Relaxed structures: I41/amd Mo2N(101) on F-43m HoNiSb(110)

3 cells of Mo2N(101) on 2 of HoNiSb(110), with [1-3-1] along [1-1-2]; the film is strained by −1.3% and −1.7% in the plane and +2.1% along its normal. The learned potential PET-MAD placed the film on the substrate, for up to three pairs of terminations. DFT then relaxed up to 6 Å on each side of the interface, with the rest of the substrate held and the rest of the film rigid, and the same atoms of each slab alone.

The interface (20 Ho, 48 Mo, 24 N, 20 Ni and 20 Sb atoms), relaxed in r2SCAN+rVV10:
132
Lattice="4.4356 6.2729 0 -4.4356 6.2729 0 0 0 50.4" pbc="T T F"
Ho -2.221 3.187 7.215
Ho 2.215 3.187 7.215
Sb -2.218 6.336 7.159
Sb 2.218 6.336 7.159
Ni -0.004 1.501 7.41
Ni -0.004 7.774 7.41
Sb -0.002 3.149 9.454
Ni -2.218 4.68 9.473
Ni 2.217 4.68 9.473
Ho -4.435 6.272 9.479
Ho 0 6.272 9.479
Sb -0.002 9.422 9.454
Ni 0 1.568 11.713
Ho -2.218 3.136 11.713
Ho 2.218 3.136 11.713
Sb -2.218 6.273 11.713
Sb 2.218 6.273 11.713
Ni 0 7.841 11.713
Ho 0 0 13.931
Sb 0 3.136 13.931
Ni -2.218 4.705 13.931
Ni 2.218 4.705 13.931
Ho 0 6.273 13.931
Sb 0 9.409 13.931
Ni 0 1.568 16.149
Ho -2.218 3.136 16.149
Ho 2.218 3.136 16.149
Sb -2.218 6.273 16.149
Sb 2.218 6.273 16.149
Ni 0 7.841 16.149
Ho 0 0 18.367
Sb 0 3.136 18.367
Ni -2.218 4.705 18.367
Ni 2.218 4.705 18.367
Ho 0 6.273 18.367
Sb 0 9.409 18.367
Ni 0 1.568 20.585
Ho -2.218 3.137 20.585
Ho 2.218 3.136 20.585
Sb -2.218 6.273 20.585
Sb 2.218 6.273 20.585
Ni 0 7.841 20.585
Ni 2.208 4.712 22.741
Sb -0.022 3.151 22.774
Ni -2.206 4.684 22.842
Ho -4.402 6.272 22.791
Ho -0.032 6.293 22.779
Sb 0.024 9.417 22.823
Ni 0.006 1.533 24.878
Ho 2.163 3.108 24.93
Sb 2.167 6.329 24.865
Ni 0.003 7.899 25.013
Ho -2.148 3.154 25.147
Sb -2.14 6.255 25.096
Ni 2.171 4.772 26.823
Ho 4.333 6.282 27.088
Sb -0.091 9.512 27.177
Ho 0.172 6.459 27.441
Ni -2.223 4.777 27.483
Sb 0.172 3.048 27.661
Mo 1.977 8.941 29.028
Mo 2.187 4.617 29.146
Mo -2.465 6.885 29.153
Mo -0.958 4.73 29.836
Mo 3.444 6.825 29.848
Mo -0.878 8.819 29.828
Mo 0.707 11.012 30.611
Mo 0.725 2.656 30.731
Mo 0.74 6.781 30.697
N 0.906 4.71 30.827
N -3.556 6.815 30.839
N 0.95 8.915 30.81
N -1.903 4.718 31.675
N 2.592 6.814 31.724
N -1.851 8.906 31.705
Mo -1.729 2.637 31.887
Mo 2.693 4.737 31.933
Mo -1.727 6.811 31.866
Mo -0.046 0.56 32.791
Mo -0.086 4.725 32.765
Mo -0.061 8.913 32.779
Mo 1.557 2.643 33.601
Mo -2.872 4.724 33.58
Mo 1.547 6.817 33.6
Mo -1.186 2.638 34.481
Mo 3.249 4.729 34.481
Mo -1.186 6.82 34.481
N -1.068 4.729 34.698
N 3.367 6.819 34.698
N -1.068 8.911 34.698
N 0.628 2.647 35.487
N 0.628 6.829 35.487
N 0.628 11.011 35.487
Mo 0.749 4.74 35.7
Mo -3.686 6.831 35.7
Mo 0.749 8.922 35.7
Mo -2.046 4.748 36.594
Mo 2.39 6.839 36.594
Mo -2.046 8.93 36.594
Mo -0.376 2.636 37.414
Mo -0.376 6.819 37.414
Mo -0.376 11 37.414
Mo 1.259 4.729 38.307
Mo -3.176 6.82 38.307
Mo 1.259 8.911 38.307
N 1.404 2.64 38.513
N -3.032 4.731 38.513
N 1.404 6.822 38.513
N -1.341 2.645 39.311
N 3.095 4.736 39.311
N -1.341 6.827 39.311
Mo -1.175 4.734 39.488
Mo 3.261 6.825 39.488
Mo -1.175 8.916 39.488
Mo 0.469 2.645 40.4
Mo 0.469 6.827 40.4
Mo 0.469 11.009 40.4
Mo 2.086 4.736 41.257
Mo -2.35 6.827 41.257
Mo 2.086 8.918 41.257
Mo -0.569 4.736 42.114
Mo 3.867 6.827 42.114
Mo -0.569 8.918 42.114
N -0.644 2.642 42.305
N -0.644 6.824 42.305
N -0.644 11.006 42.305
Mo 1.196 2.645 42.947
Mo -3.24 4.736 42.947
Mo 1.196 6.827 42.947
N 1.195 4.739 43.17
N -3.24 6.83 43.17
N 1.195 8.921 43.17

The strained slab of I41/amd Mo2N(101) alone (48 Mo and 24 N atoms), relaxed in r2SCAN+rVV10:
72
Lattice="4.4356 6.2729 0 -4.4356 6.2729 0 0 0 28" pbc="T T F"
Mo -1.502 2.789 6.93
Mo 2.94 4.838 6.93
Mo -2.114 6.948 7.129
Mo 3.851 6.952 7.845
N 1.346 4.907 7.986
Mo -0.689 4.979 7.953
Mo -0.687 8.917 7.953
N 1.346 8.991 7.994
Mo 0.894 2.883 8.697
Mo 1.007 6.949 8.692
Mo 0.893 11.015 8.698
N -3.222 6.948 8.815
N 2.811 6.95 9.636
Mo -1.752 2.778 9.719
Mo 2.678 4.848 9.718
N -1.714 4.875 9.672
N -1.715 9.024 9.671
Mo -1.444 6.95 9.814
Mo 0.17 0.677 10.696
Mo 0.094 4.82 10.742
Mo 0.093 9.081 10.742
Mo 1.669 2.772 11.528
Mo -2.765 4.852 11.53
Mo 1.672 6.95 11.484
Mo -1.06 2.765 12.394
Mo 3.375 4.856 12.394
Mo -1.06 6.947 12.394
N -0.942 4.856 12.611
N 3.493 6.947 12.611
N -0.942 9.038 12.611
N 0.754 2.774 13.4
N 0.754 6.956 13.4
N 0.754 11.138 13.4
Mo 0.875 4.867 13.613
Mo -3.56 6.958 13.613
Mo 0.875 9.049 13.613
Mo -1.92 4.875 14.508
Mo 2.516 6.966 14.508
Mo -1.92 9.057 14.508
Mo -0.25 2.764 15.327
Mo -0.25 6.946 15.327
Mo -0.25 11.127 15.327
Mo 1.386 4.856 16.221
Mo -3.05 6.947 16.221
Mo 1.385 9.038 16.221
N 1.53 2.767 16.426
N -2.906 4.858 16.426
N 1.53 6.949 16.426
N -1.215 2.772 17.224
N 3.221 4.863 17.224
N -1.215 6.954 17.224
Mo -1.049 4.861 17.402
Mo 3.387 6.952 17.402
Mo -1.049 9.043 17.402
Mo 0.595 2.772 18.314
Mo 0.595 6.954 18.314
Mo 0.595 11.136 18.314
Mo 2.212 4.863 19.17
Mo -2.224 6.954 19.17
Mo 2.212 9.045 19.17
Mo -0.443 0.681 20.028
Mo -0.443 4.863 20.028
Mo -0.443 9.045 20.028
N -0.518 2.769 20.218
N -0.518 6.951 20.218
N -0.518 11.133 20.218
Mo 1.322 2.772 20.861
Mo -3.114 4.863 20.861
Mo 1.322 6.954 20.861
N 1.321 4.866 21.084
N -3.114 6.957 21.084
N 1.321 9.048 21.084

The interface (20 Ho, 48 Mo, 24 N, 20 Ni and 20 Sb atoms), relaxed in r2SCAN+rVV10:
132
Lattice="4.4356 6.2729 0 -4.4356 6.2729 0 0 0 50.4" pbc="T T F"
Sb -2.218 6.336 7.031
Sb 2.218 6.336 7.031
Ho -2.221 3.187 7.088
Ho 2.215 3.187 7.088
Ni -0.004 1.501 7.282
Ni -0.004 7.774 7.282
Sb -0.002 3.149 9.327
Ni -2.218 4.68 9.345
Ni 2.217 4.68 9.345
Sb -0.002 9.422 9.327
Ho -4.435 6.272 9.351
Ho 0 6.272 9.351
Ni 0 1.568 11.586
Ho -2.218 3.136 11.586
Ho 2.218 3.136 11.586
Sb -2.218 6.273 11.586
Sb 2.218 6.273 11.586
Ni 0 7.841 11.586
Ho 0 0 13.803
Sb 0 3.136 13.803
Ni -2.218 4.705 13.803
Ni 2.218 4.705 13.803
Ho 0 6.273 13.803
Sb 0 9.409 13.803
Ni 0 1.568 16.021
Ho -2.218 3.136 16.021
Ho 2.218 3.136 16.021
Sb -2.218 6.273 16.021
Sb 2.218 6.273 16.021
Ni 0 7.841 16.021
Ho 0 0 18.239
Sb 0 3.136 18.239
Ni -2.218 4.705 18.239
Ni 2.218 4.705 18.239
Ho 0 6.273 18.239
Sb 0 9.409 18.239
Ni 0 1.568 20.457
Ho -2.218 3.137 20.457
Ho 2.218 3.136 20.457
Sb -2.218 6.273 20.457
Sb 2.218 6.273 20.457
Ni 0 7.841 20.457
Ni -2.223 4.717 22.629
Sb 0.012 3.134 22.673
Ni 2.223 4.701 22.692
Ho 0.031 6.275 22.681
Ho 4.404 6.283 22.681
Sb -0.006 9.416 22.651
Sb -2.247 6.303 24.793
Ni 0.018 7.832 24.82
Ho 2.218 9.355 24.811
Ho -2.201 9.413 24.901
Ni 0.003 1.56 24.955
Sb 2.263 6.259 25.013
Ni -2.144 4.67 26.725
Sb 0.019 3.218 27.1
Ho -0.168 6.412 27.101
Sb 0.001 9.564 27.097
Ni 2.198 4.747 27.163
Ho -4.128 6.414 27.443
N -2.104 6.424 28.687
N 2.205 4.413 29.044
Mo -2.214 8.602 29.029
Mo -2.275 4.206 29.063
N 2.139 8.443 29.053
Mo 2.014 6.463 29.23
Mo -0.419 2.269 29.946
Mo -0.512 6.423 30.046
Mo -0.411 10.584 29.993
Mo -3.24 6.428 30.67
Mo 1.133 4.322 30.808
Mo 1.177 8.546 30.889
Mo -1.609 8.506 31.59
Mo -1.579 4.348 31.67
Mo 2.888 6.418 31.694
N 2.95 4.314 31.848
N -1.438 2.25 31.859
N -1.509 6.435 31.894
N 0.225 4.338 32.743
N -4.147 6.426 32.68
N 0.16 8.511 32.741
Mo 0.376 2.235 32.853
Mo 0.365 6.42 32.902
Mo 0.353 10.616 32.854
Mo 2.045 4.344 33.782
Mo -2.384 6.413 33.802
Mo 2.005 8.51 33.765
Mo -0.718 4.335 34.606
Mo 3.718 6.426 34.606
Mo -0.718 8.517 34.606
Mo 0.918 2.242 35.5
Mo 0.918 6.424 35.5
Mo 0.918 10.606 35.5
N 1.036 4.334 35.717
N -3.4 6.425 35.717
N 1.036 8.516 35.717
N -1.704 4.324 36.506
N 2.732 6.415 36.506
N -1.704 8.506 36.506
Mo 2.853 4.322 36.719
Mo -1.582 6.413 36.719
Mo 2.853 8.504 36.719
Mo 0.058 0.132 37.613
Mo 0.058 4.314 37.613
Mo 0.058 8.496 37.613
Mo -2.542 4.323 38.461
Mo 1.894 6.414 38.461
Mo -2.542 8.505 38.461
Mo -0.898 2.23 39.305
Mo -0.898 6.412 39.305
Mo -0.898 10.594 39.305
N -0.766 4.32 39.551
N 3.669 6.411 39.551
N -0.766 8.502 39.551
N 0.911 2.227 40.392
N 0.911 6.409 40.392
N 0.911 10.591 40.392
Mo 1.048 4.319 40.62
Mo -3.388 6.41 40.62
Mo 1.048 8.501 40.62
Mo -1.669 4.316 41.492
Mo 2.767 6.407 41.492
Mo -1.669 8.498 41.492
Mo -0.125 2.225 42.208
Mo -0.125 6.407 42.208
Mo -0.125 10.589 42.208
Mo 1.752 4.318 43.048
Mo -2.684 6.409 43.048
Mo 1.752 8.5 43.048
N 1.542 2.225 43.292
N -2.893 4.316 43.292
N 1.542 6.407 43.292

The strained slab of I41/amd Mo2N(101) alone (48 Mo and 24 N atoms), relaxed in r2SCAN+rVV10:
72
Lattice="4.4356 6.2729 0 -4.4356 6.2729 0 0 0 28" pbc="T T F"
N 2.456 4.34 6.868
N -1.98 6.431 6.868
N 2.456 8.521 6.868
Mo -2.145 4.339 7.056
Mo 2.291 6.43 7.056
Mo -2.145 8.521 7.056
Mo -0.26 2.248 7.936
Mo -0.26 6.43 7.936
Mo -0.26 10.612 7.936
Mo 1.213 4.339 8.6
Mo -3.223 6.43 8.6
Mo 1.213 8.521 8.6
Mo -1.521 4.339 9.497
Mo 2.914 6.43 9.497
Mo -1.521 8.521 9.497
N -1.426 2.248 9.715
N 3.01 4.34 9.715
N -1.426 6.43 9.715
N 0.296 4.338 10.588
N -4.14 6.429 10.588
N 0.296 8.52 10.588
Mo 0.418 2.247 10.761
Mo 0.418 6.429 10.761
Mo 0.418 10.611 10.761
Mo 2.095 4.337 11.672
Mo -2.341 6.428 11.672
Mo 2.095 8.519 11.672
Mo -0.628 4.341 12.494
Mo 3.807 6.432 12.494
Mo -0.628 8.523 12.494
Mo 1.007 2.248 13.387
Mo 1.007 6.43 13.387
Mo 1.007 10.612 13.387
N 1.125 4.34 13.604
N -3.31 6.431 13.604
N 1.125 8.522 13.604
N -1.614 4.33 14.393
N 2.821 6.421 14.393
N -1.614 8.512 14.393
Mo -1.493 2.237 14.606
Mo 2.943 4.328 14.606
Mo -1.493 6.419 14.606
Mo 0.148 4.321 15.501
Mo -4.288 6.412 15.501
Mo 0.148 8.502 15.501
Mo -2.452 4.33 16.349
Mo 1.983 6.42 16.349
Mo -2.452 8.512 16.349
Mo -0.808 2.236 17.193
Mo -0.808 6.418 17.193
Mo -0.808 10.6 17.193
N -0.677 4.326 17.439
N 3.759 6.417 17.439
N -0.677 8.508 17.439
N 1.001 2.233 18.28
N 1.001 6.415 18.28
N 1.001 10.597 18.28
Mo 1.137 4.325 18.507
Mo -3.298 6.417 18.507
Mo 1.137 8.508 18.507
Mo -1.579 4.322 19.38
Mo 2.856 6.413 19.38
Mo -1.579 8.504 19.38
Mo -0.036 2.232 20.096
Mo -0.036 6.414 20.096
Mo -0.036 10.595 20.096
Mo 1.841 4.325 20.935
Mo -2.594 6.416 20.935
Mo 1.841 8.507 20.935
N -2.804 4.322 21.179
N 1.632 6.413 21.179
N -2.804 8.504 21.179

The interface (20 Ho, 48 Mo, 24 N, 20 Ni and 20 Sb atoms), relaxed in r2SCAN+rVV10:
132
Lattice="4.4356 6.2729 0 -4.4356 6.2729 0 0 0 50.4" pbc="T T F"
Ho -2.221 3.187 7.217
Ho 2.215 3.187 7.217
Sb -2.218 6.336 7.16
Sb 2.218 6.336 7.16
Ni -0.004 1.501 7.412
Ni -0.004 7.774 7.412
Sb -0.002 3.149 9.456
Ni -2.218 4.68 9.475
Ni 2.217 4.68 9.475
Ho -4.435 6.272 9.48
Ho 0 6.272 9.48
Sb -0.002 9.422 9.456
Ni 0 1.568 11.715
Ho -2.218 3.136 11.715
Ho 2.218 3.136 11.715
Sb -2.218 6.273 11.715
Sb 2.218 6.273 11.715
Ni 0 7.841 11.715
Ho 0 0 13.933
Sb 0 3.136 13.933
Ni -2.218 4.705 13.933
Ni 2.218 4.705 13.933
Ho 0 6.273 13.933
Sb 0 9.409 13.933
Ni 0 1.568 16.151
Ho -2.218 3.136 16.151
Ho 2.218 3.136 16.151
Sb -2.218 6.273 16.151
Sb 2.218 6.273 16.151
Ni 0 7.841 16.151
Ho 0 0 18.369
Sb 0 3.136 18.369
Ni -2.218 4.705 18.369
Ni 2.218 4.705 18.369
Ho 0 6.273 18.369
Sb 0 9.409 18.369
Ni 0 1.568 20.586
Ho -2.218 3.137 20.586
Ho 2.218 3.136 20.586
Sb -2.218 6.273 20.586
Sb 2.218 6.273 20.586
Ni 0 7.841 20.586
Sb -0.008 3.139 22.773
Ni -2.219 4.705 22.82
Ni 2.212 4.717 22.758
Ho -4.406 6.275 22.812
Ho -0.037 6.28 22.818
Sb 0.009 9.403 22.792
Sb 2.191 6.306 24.929
Ho -2.215 9.35 24.921
Ni 0.012 1.573 24.963
Ho -2.211 3.146 25.01
Ni -0.002 7.819 25.082
Sb -2.188 6.265 25.171
Ni 2.299 4.658 26.852
Sb -0.017 3.33 27.151
Sb 0.045 9.482 27.182
Ni -2.256 4.768 27.329
Ho 4.215 6.466 27.271
Ho 0.397 6.452 27.638
N 2.372 6.538 29.008
Mo 2.39 8.721 29.138
Mo 2.281 4.226 29.176
N -2.21 4.501 29.234
N -2.343 8.527 29.156
Mo -2.286 6.576 29.337
N -0.296 6.537 29.978
Mo -0.434 8.624 30.093
N -0.351 2.379 30.249
Mo -0.35 4.462 30.215
N -0.387 10.747 30.17
Mo 4.096 6.559 30.274
Mo 1.479 6.58 30.937
Mo 1.436 2.377 31.127
Mo -3.028 4.438 31.113
Mo -1.518 2.38 31.921
Mo 2.94 4.497 31.919
Mo -1.437 6.516 31.894
Mo 0.21 4.472 32.833
Mo 0.204 8.626 32.78
Mo -4.231 6.55 32.889
N 0.353 6.554 32.948
N 0.3 2.373 32.983
N 0.305 10.718 32.983
N -2.372 6.552 33.817
Mo -2.272 4.46 33.941
N 2.013 4.468 33.86
Mo 2.17 6.549 33.946
N 1.994 8.639 33.863
Mo -2.278 8.642 33.973
Mo -0.591 2.377 34.902
Mo -0.59 6.559 34.902
Mo -0.591 10.741 34.902
Mo 1.079 4.447 35.722
Mo -3.357 6.538 35.722
Mo 1.079 8.629 35.722
Mo -1.721 4.449 36.615
Mo 2.715 6.54 36.615
Mo -1.721 8.631 36.615
N -1.603 2.357 36.832
N 2.833 4.448 36.832
N -1.603 6.539 36.832
N 0.093 0.276 37.621
N 0.093 4.458 37.621
N 0.093 8.64 37.621
Mo 0.215 2.369 37.834
Mo 0.215 6.551 37.834
Mo 0.215 10.733 37.834
Mo 1.898 4.46 38.702
Mo -2.538 6.551 38.702
Mo 1.898 8.642 38.702
Mo -0.79 4.46 39.57
Mo 3.646 6.551 39.57
Mo -0.79 8.642 39.57
Mo 0.863 2.37 40.393
Mo 0.863 6.552 40.393
Mo 0.864 10.734 40.393
N 1.043 4.462 40.602
N -3.393 6.553 40.602
N 1.043 8.643 40.602
N -1.825 4.456 41.531
N 2.611 6.547 41.531
N -1.825 8.638 41.531
Mo -1.549 2.367 41.79
Mo 2.886 4.458 41.79
Mo -1.55 6.549 41.79
Mo 0.109 0.276 42.363
Mo 0.109 4.458 42.363
Mo 0.109 8.64 42.363
Mo 1.397 2.373 43.144
Mo -3.039 4.464 43.144
Mo 1.397 6.555 43.144

The strained slab of I41/amd Mo2N(101) alone (48 Mo and 24 N atoms), relaxed in r2SCAN+rVV10:
72
Lattice="4.4356 6.2729 0 -4.4356 6.2729 0 0 0 28" pbc="T T F"
N -2.177 4.461 7.01
N 2.258 6.552 7.01
N -2.177 8.643 7.01
Mo 2.264 4.461 7.195
Mo -2.171 6.552 7.195
Mo 2.264 8.643 7.195
N -0.316 2.37 7.915
N -0.316 6.552 7.915
N -0.316 10.734 7.915
Mo -0.352 4.462 8.045
Mo 4.083 6.553 8.045
Mo -0.352 8.643 8.046
Mo 1.422 2.372 8.918
Mo -3.014 4.463 8.918
Mo 1.422 6.554 8.918
Mo -1.468 2.369 9.786
Mo 2.967 4.46 9.786
Mo -1.469 6.551 9.786
Mo 0.199 4.461 10.68
Mo -4.237 6.552 10.68
Mo 0.198 8.643 10.68
N 0.332 2.37 10.837
N 0.332 6.552 10.837
N 0.332 10.734 10.837
N 2.022 4.46 11.694
N -2.414 6.551 11.694
N 2.022 8.642 11.694
Mo -2.253 4.461 11.793
Mo 2.182 6.552 11.794
Mo -2.253 8.643 11.793
Mo -0.592 2.381 12.755
Mo -0.592 6.563 12.755
Mo -0.592 10.745 12.755
Mo 1.078 4.451 13.575
Mo -3.358 6.542 13.575
Mo 1.078 8.633 13.575
Mo -1.722 4.453 14.469
Mo 2.714 6.544 14.469
Mo -1.722 8.635 14.469
N -1.604 2.361 14.686
N 2.831 4.452 14.686
N -1.604 6.543 14.686
N 0.092 0.28 15.475
N 0.092 4.462 15.475
N 0.092 8.644 15.475
Mo 0.213 2.373 15.687
Mo 0.213 6.555 15.687
Mo 0.213 10.737 15.687
Mo 1.896 4.464 16.555
Mo -2.539 6.555 16.555
Mo 1.896 8.646 16.555
Mo -0.791 4.464 17.423
Mo 3.644 6.555 17.423
Mo -0.791 8.646 17.423
Mo 0.862 2.374 18.247
Mo 0.862 6.556 18.247
Mo 0.862 10.738 18.247
N 1.042 4.466 18.455
N -3.394 6.557 18.455
N 1.042 8.648 18.455
N -1.826 4.46 19.385
N 2.61 6.551 19.385
N -1.826 8.642 19.385
Mo -1.551 2.371 19.643
Mo 2.885 4.462 19.643
Mo -1.551 6.553 19.643
Mo 0.108 0.281 20.217
Mo 0.108 4.462 20.217
Mo 0.108 8.644 20.217
Mo 1.395 2.377 20.998
Mo -3.04 4.468 20.998
Mo 1.395 6.559 20.998
